Relaxed structures from a DFT study of N(CH3)3 adsorbed on Ru(0001)

They can include metastable forms and reference structures, such as a clean host or a free molecule. Learned potentials proposed many of the starting structures, and made any amorphous part.

A slab (C3H9NRu64), relaxed in rev-vdW-DF2 with the first 32 atoms held:
77
Lattice="10.8425 0 0 -5.4212 9.3898 0 0 0 22.5" pbc="T T F"
Ru 0 1.565 6
Ru 2.711 1.565 6
Ru 5.421 1.565 6
Ru 8.132 1.565 6
Ru -1.355 3.912 6
Ru 1.355 3.912 6
Ru 4.066 3.912 6
Ru 6.777 3.912 6
Ru -2.711 6.26 6
Ru 0 6.26 6
Ru 2.711 6.26 6
Ru 5.421 6.26 6
Ru -4.066 8.607 6
Ru -1.355 8.607 6
Ru 1.355 8.607 6
Ru 4.066 8.607 6
Ru 1.355 0.783 8.138
Ru 4.066 0.783 8.138
Ru 6.777 0.783 8.138
Ru 9.487 0.783 8.138
Ru 0 3.13 8.138
Ru 2.711 3.13 8.138
Ru 5.421 3.13 8.138
Ru 8.132 3.13 8.138
Ru -1.355 5.477 8.138
Ru 1.355 5.477 8.138
Ru 4.066 5.477 8.138
Ru 6.777 5.477 8.138
Ru -2.711 7.825 8.138
Ru 0 7.825 8.138
Ru 2.711 7.825 8.138
Ru 5.421 7.825 8.138
Ru 0.007 1.561 10.261
Ru 2.717 1.56 10.272
Ru 5.429 1.561 10.262
Ru 8.14 1.561 10.273
Ru -1.347 3.909 10.268
Ru 1.361 3.909 10.265
Ru 4.073 3.91 10.272
Ru 6.784 3.91 10.271
Ru -2.704 6.256 10.262
Ru 0.007 6.255 10.268
Ru 2.718 6.256 10.261
Ru 5.428 6.263 10.274
Ru -4.066 8.601 10.274
Ru -1.35 8.602 10.271
Ru 1.363 8.602 10.272
Ru 4.08 8.599 10.274
Ru 1.378 0.803 12.324
Ru 4.069 0.781 12.332
Ru 6.781 0.78 12.332
Ru 9.472 0.8 12.323
Ru 0.003 3.128 12.331
Ru 2.71 3.13 12.333
Ru 5.425 3.128 12.332
Ru 8.139 3.132 12.334
Ru 4.061 5.448 12.324
Ru 6.788 5.449 12.322
Ru -1.352 5.476 12.331
Ru 1.358 5.476 12.331
Ru -2.682 7.83 12.323
Ru 0.004 7.818 12.334
Ru 2.687 7.828 12.322
Ru 5.425 7.823 12.426
N 5.421 7.826 14.734
H 9.867 0.316 14.903
H 0.816 0.389 14.918
H 4.281 6.042 14.907
H 6.704 6.143 14.922
H 3.322 7.557 14.917
H -3.306 7.731 14.908
C 4.254 7.084 15.265
C 6.647 7.187 15.267
C 5.361 9.208 15.263
H 4.274 7.089 16.372
H 6.632 7.206 16.374
H 5.351 9.189 16.371

A slab (C3H9NRu64), relaxed in rev-vdW-DF2 with the first 32 atoms held:
77
Lattice="10.8425 0 0 -5.4212 9.3898 0 0 0 22.5" pbc="T T F"
Ru 0 1.565 6
Ru 2.711 1.565 6
Ru 5.421 1.565 6
Ru 8.132 1.565 6
Ru -1.355 3.912 6
Ru 1.355 3.912 6
Ru 4.066 3.912 6
Ru 6.777 3.912 6
Ru -2.711 6.26 6
Ru 0 6.26 6
Ru 2.711 6.26 6
Ru 5.421 6.26 6
Ru -4.066 8.607 6
Ru -1.355 8.607 6
Ru 1.355 8.607 6
Ru 4.066 8.607 6
Ru 1.355 0.783 8.138
Ru 4.066 0.783 8.138
Ru 6.777 0.783 8.138
Ru 9.487 0.783 8.138
Ru 0 3.13 8.138
Ru 2.711 3.13 8.138
Ru 5.421 3.13 8.138
Ru 8.132 3.13 8.138
Ru -1.355 5.477 8.138
Ru 1.355 5.477 8.138
Ru 4.066 5.477 8.138
Ru 6.777 5.477 8.138
Ru -2.711 7.825 8.138
Ru 0 7.825 8.138
Ru 2.711 7.825 8.138
Ru 5.421 7.825 8.138
Ru 0.006 1.56 10.272
Ru 2.718 1.561 10.262
Ru 5.43 1.561 10.273
Ru 8.139 1.561 10.261
Ru -1.35 3.909 10.265
Ru 1.363 3.91 10.272
Ru 4.073 3.91 10.271
Ru 6.785 3.909 10.268
Ru -2.703 6.255 10.268
Ru 0.008 6.256 10.261
Ru 2.717 6.263 10.274
Ru 5.428 6.256 10.262
Ru -4.06 8.602 10.271
Ru -1.348 8.602 10.273
Ru 1.369 8.6 10.274
Ru 4.067 8.601 10.274
Ru 1.358 0.78 12.332
Ru 4.07 0.78 12.331
Ru 6.761 0.8 12.323
Ru 9.51 0.803 12.324
Ru 0 3.131 12.333
Ru 2.714 3.128 12.332
Ru 5.429 3.131 12.334
Ru 8.135 3.129 12.331
Ru 1.35 5.448 12.325
Ru 4.077 5.449 12.323
Ru -1.353 5.476 12.331
Ru 6.779 5.476 12.331
Ru -2.708 7.818 12.334
Ru -0.023 7.829 12.322
Ru 5.451 7.829 12.323
Ru 2.714 7.823 12.424
N 2.713 7.827 14.73
H 9.045 0.348 14.904
H 7.252 0.36 14.902
H 1.489 6.101 14.907
H 3.913 6.083 14.907
H 4.82 7.63 14.905
H 0.603 7.661 14.906
C 1.509 7.144 15.26
C 3.907 7.127 15.261
C 2.723 9.211 15.258
H 3.892 7.138 16.368
H 1.526 7.154 16.367
H 2.721 9.194 16.366
